Relaxed structures: P63mc ZnO(11-20) on I41/amd ScVO4(110)

2 cells of ZnO(11-20) on 2 of ScVO4(110), with [1-100] along [1-1-1]; the film is strained by +4.9% and −4.1% in the plane and −0.5% along its normal. The learned potential PET-MAD placed the film on the substrate, for up to three pairs of terminations. DFT then relaxed up to 6 Å on each side of the interface, with the rest of the substrate held and the rest of the film rigid, and the same atoms of each slab alone.

The interface (120 O, 16 Sc, 16 V and 56 Zn atoms), relaxed in r2SCAN+rVV10:
208
Lattice="5.6838 0 0 0.9006 10.3123 0 0 0 56" pbc="T T F"
O 4.35 1.105 7.57
O 4.649 4.062 7.567
O 1.959 6.261 7.57
O 2.258 9.218 7.567
V 4.491 2.584 8.405
V 2.1 7.74 8.405
Sc 2.845 0.009 8.663
Sc 0.453 5.165 8.663
O 3.073 2.284 9.375
O 5.895 2.877 9.392
O 0.681 7.44 9.375
O 3.503 8.033 9.392
O 1.391 0.424 10.026
O 1.903 4.738 10.028
O 4.683 5.58 10.026
O 5.195 9.895 10.028
V 0.002 0.001 10.931
Sc 1.649 2.58 10.875
V 3.294 5.157 10.931
Sc 4.941 7.736 10.875
O 3.491 3.754 11.848
O 1.099 8.91 11.848
O 5.491 1.397 11.858
O 3.099 6.554 11.858
O 2.659 1.418 12.387
O 0.637 3.737 12.39
O 5.951 6.574 12.387
O 3.929 8.893 12.39
V 2.842 0 13.315
Sc 4.488 2.578 13.315
V 0.45 5.156 13.315
Sc 2.096 7.734 13.315
O 4.21 0.423 14.24
O 4.766 4.733 14.24
O 1.818 5.579 14.24
O 2.374 9.889 14.24
O 0.278 2.155 14.785
O 3.014 3.001 14.785
O 3.57 7.311 14.785
O 6.306 8.157 14.785
Sc 0 0 15.71
V 1.646 2.578 15.71
Sc 3.292 5.156 15.71
V 4.938 7.734 15.71
O 1.838 1.159 16.635
O 1.454 3.997 16.635
O 5.13 6.315 16.635
O 4.747 9.153 16.635
O 4.68 1.159 17.18
O 4.296 3.997 17.18
O 2.288 6.315 17.18
O 1.905 9.153 17.18
Sc 2.842 0 18.105
V 4.488 2.578 18.105
Sc 0.45 5.156 18.105
V 2.096 7.734 18.105
O 3.12 2.155 19.031
O 5.856 3.001 19.031
O 0.728 7.311 19.031
O 3.465 8.157 19.031
O 1.368 0.423 19.575
O 1.924 4.733 19.575
O 4.66 5.579 19.575
O 5.216 9.889 19.575
V 0 0 20.501
Sc 1.646 2.578 20.501
V 3.292 5.156 20.501
Sc 4.938 7.734 20.501
O 5.57 1.453 21.414
O 3.384 3.712 21.432
O 3.072 6.577 21.39
O 1.078 8.889 21.414
O 0.497 3.968 21.689
O 2.767 1.306 21.888
O 3.874 8.892 21.968
O 5.848 6.623 22.083
Sc 4.471 2.584 22.806
Sc 2.122 7.739 22.832
V 6.041 5.126 22.901
V 3.845 10.296 22.964
O 4.495 0.105 23.677
O 4.563 4.685 23.73
O 1.781 5.577 23.786
O 0.625 2.906 23.887
O 2.49 9.851 23.947
O 3.098 1.983 24.308
O 3.664 7.318 24.258
O 0.835 8.006 24.494
V 1.698 2.506 25.087
V 5.034 7.62 25.228
Sc 3.267 5.485 25.25
Sc 0.912 9.949 25.341
O 0.643 1.401 25.946
O 2.374 3.878 25.911
O 5.195 6.167 26.084
O 4.701 8.972 26.189
O 2.763 6.49 27.184
O 1.434 9.311 27.346
Zn 0.934 5.803 27.547
Zn 3.165 8.453 27.5
O 2.709 1.454 27.646
O 0.68 3.968 27.825
Zn 0.909 0.913 27.876
Zn 2.475 3.319 27.884
Zn 6.043 8.611 28.941
Zn 3.815 6.028 28.965
O 5.7 6.669 29.054
O 4.117 9.092 29.088
Zn 3.531 0.744 29.192
O 3.585 4.103 29.237
O 5.369 1.391 29.261
Zn 5.385 3.37 29.301
O 2.878 6.585 30.638
Zn 0.97 6.003 30.676
Zn 3.145 8.534 30.714
O 1.254 9.137 30.663
Zn 0.651 0.775 30.846
O 2.499 1.427 30.767
Zn 2.61 3.411 30.811
O 0.767 4.046 30.835
Zn 3.836 6.003 32.288
O 5.731 6.593 32.324
Zn 5.979 8.547 32.304
O 4.089 9.148 32.328
Zn 3.434 0.798 32.368
O 5.292 1.431 32.364
Zn 5.473 3.406 32.385
O 3.622 4.037 32.368
Zn 0.567 0.82 33.944
O 2.451 1.427 33.943
Zn 2.665 3.399 33.946
O 0.791 4.005 33.946
Zn 1.017 5.976 33.944
O 2.902 6.583 33.943
Zn 3.115 8.555 33.946
O 1.241 9.161 33.946
Zn 3.409 0.82 35.552
O 5.293 1.427 35.551
Zn 5.507 3.399 35.554
O 3.633 4.005 35.554
Zn 3.859 5.976 35.552
O 5.744 6.583 35.551
Zn 5.957 8.555 35.554
O 4.083 9.161 35.554
Zn 0.567 0.82 37.16
O 2.451 1.427 37.159
Zn 2.665 3.399 37.162
O 0.791 4.005 37.162
Zn 1.017 5.976 37.16
O 2.902 6.583 37.159
Zn 3.115 8.555 37.162
O 1.241 9.161 37.162
Zn 3.409 0.82 38.767
O 5.293 1.427 38.767
Zn 5.507 3.399 38.77
O 3.633 4.005 38.77
Zn 3.859 5.976 38.767
O 5.744 6.583 38.767
Zn 5.957 8.555 38.77
O 4.083 9.161 38.77
Zn 0.567 0.82 40.376
O 2.451 1.427 40.375
Zn 2.665 3.399 40.378
O 0.791 4.005 40.377
Zn 1.017 5.976 40.376
O 2.902 6.583 40.375
Zn 3.115 8.555 40.378
O 1.241 9.161 40.377
Zn 3.409 0.82 41.983
O 5.293 1.427 41.983
Zn 5.507 3.399 41.985
O 3.633 4.005 41.985
Zn 3.859 5.976 41.983
O 5.744 6.583 41.983
Zn 5.957 8.555 41.985
O 4.083 9.161 41.985
Zn 0.567 0.82 43.591
O 2.451 1.427 43.591
Zn 2.665 3.399 43.593
O 0.791 4.005 43.593
Zn 1.017 5.976 43.591
O 2.902 6.583 43.591
Zn 3.115 8.555 43.593
O 1.241 9.161 43.593
Zn 3.427 0.812 45.173
O 5.308 1.412 45.21
Zn 5.491 3.382 45.167
O 3.621 4.002 45.201
Zn 3.877 5.968 45.173
O 5.758 6.568 45.21
Zn 5.941 8.538 45.167
O 4.072 9.158 45.201
Zn 0.615 0.797 46.847
O 2.465 1.448 46.788
Zn 2.633 3.413 46.85
O 0.763 3.997 46.796
Zn 1.065 5.953 46.847
O 2.915 6.605 46.788
Zn 3.083 8.57 46.85
O 1.214 9.153 46.796
Zn 5.275 3.242 48.138
Zn 5.725 8.398 48.138
Zn 3.625 0.701 48.158
Zn 4.075 5.858 48.158
O 5.332 1.404 48.411
O 3.609 4.067 48.384
O 5.783 6.56 48.411
O 4.06 9.223 48.384

The strained slab of P63mc ZnO(11-20) alone (56 O and 56 Zn atoms), relaxed in r2SCAN+rVV10:
112
Lattice="5.6838 0 0 0.9006 10.3123 0 0 0 34.56" pbc="T T F"
O 2.493 1.402 6.836
O 2.943 6.558 6.836
O 0.771 4.064 6.865
O 1.222 9.22 6.865
Zn 0.786 0.699 7.091
Zn 2.437 3.239 7.112
Zn 1.236 5.855 7.09
Zn 2.887 8.395 7.112
Zn 3.459 0.794 8.399
Zn 5.478 3.411 8.398
Zn 3.91 5.95 8.399
Zn 5.928 8.567 8.398
O 5.309 1.446 8.462
O 3.609 3.994 8.455
O 5.76 6.602 8.462
O 4.059 9.15 8.455
O 2.467 1.409 10.036
O 0.784 4 10.046
O 2.918 6.565 10.036
O 1.234 9.156 10.046
Zn 0.587 0.81 10.077
Zn 2.654 3.378 10.084
Zn 1.037 5.966 10.077
Zn 3.104 8.534 10.084
Zn 3.416 0.81 11.648
Zn 3.867 5.966 11.648
O 5.291 1.424 11.661
Zn 5.51 3.393 11.65
O 3.638 3.998 11.662
O 5.742 6.58 11.661
Zn 5.96 8.549 11.65
O 4.088 9.154 11.662
Zn 0.57 0.809 13.256
O 2.454 1.417 13.256
Zn 2.668 3.389 13.258
O 0.794 3.994 13.258
Zn 1.02 5.966 13.256
O 2.905 6.573 13.256
Zn 3.118 8.545 13.258
O 1.244 9.15 13.258
Zn 3.412 0.809 14.864
O 5.296 1.417 14.864
Zn 5.51 3.389 14.866
O 3.636 3.994 14.866
Zn 3.862 5.966 14.864
O 5.747 6.573 14.864
Zn 5.96 8.545 14.866
O 4.086 9.15 14.866
Zn 0.57 0.809 16.472
O 2.454 1.417 16.472
Zn 2.668 3.389 16.474
O 0.794 3.994 16.474
Zn 1.02 5.966 16.472
O 2.905 6.573 16.472
Zn 3.118 8.545 16.474
O 1.244 9.15 16.474
Zn 3.412 0.809 18.08
O 5.296 1.417 18.079
Zn 5.51 3.389 18.082
O 3.636 3.994 18.082
Zn 3.862 5.966 18.08
O 5.747 6.573 18.079
Zn 5.96 8.545 18.082
O 4.086 9.15 18.082
Zn 0.57 0.809 19.688
O 2.454 1.417 19.687
Zn 2.668 3.389 19.69
O 0.794 3.994 19.69
Zn 1.02 5.966 19.688
O 2.905 6.573 19.687
Zn 3.118 8.545 19.69
O 1.244 9.15 19.69
Zn 3.412 0.809 21.296
O 5.296 1.417 21.295
Zn 5.51 3.389 21.298
O 3.636 3.994 21.298
Zn 3.862 5.966 21.296
O 5.747 6.573 21.295
Zn 5.96 8.545 21.298
O 4.086 9.15 21.298
Zn 0.57 0.809 22.904
O 2.454 1.417 22.903
Zn 2.668 3.389 22.906
O 0.794 3.994 22.906
Zn 1.02 5.966 22.904
O 2.905 6.573 22.903
Zn 3.118 8.545 22.906
O 1.244 9.15 22.906
Zn 3.43 0.801 24.486
O 5.31 1.401 24.522
Zn 5.494 3.371 24.48
O 3.624 3.992 24.514
Zn 3.88 5.958 24.486
O 5.761 6.558 24.522
Zn 5.944 8.527 24.48
O 4.074 9.148 24.514
O 2.468 1.438 26.1
O 0.766 3.986 26.108
O 2.918 6.594 26.1
O 1.216 9.142 26.108
Zn 0.618 0.786 26.16
Zn 2.636 3.403 26.162
Zn 1.068 5.942 26.16
Zn 3.086 8.559 26.162
Zn 3.628 0.691 27.471
Zn 5.278 3.231 27.451
Zn 4.078 5.847 27.471
Zn 5.728 8.387 27.451
O 5.335 1.393 27.724
O 3.612 4.056 27.696
O 5.785 6.549 27.724
O 4.062 9.212 27.696
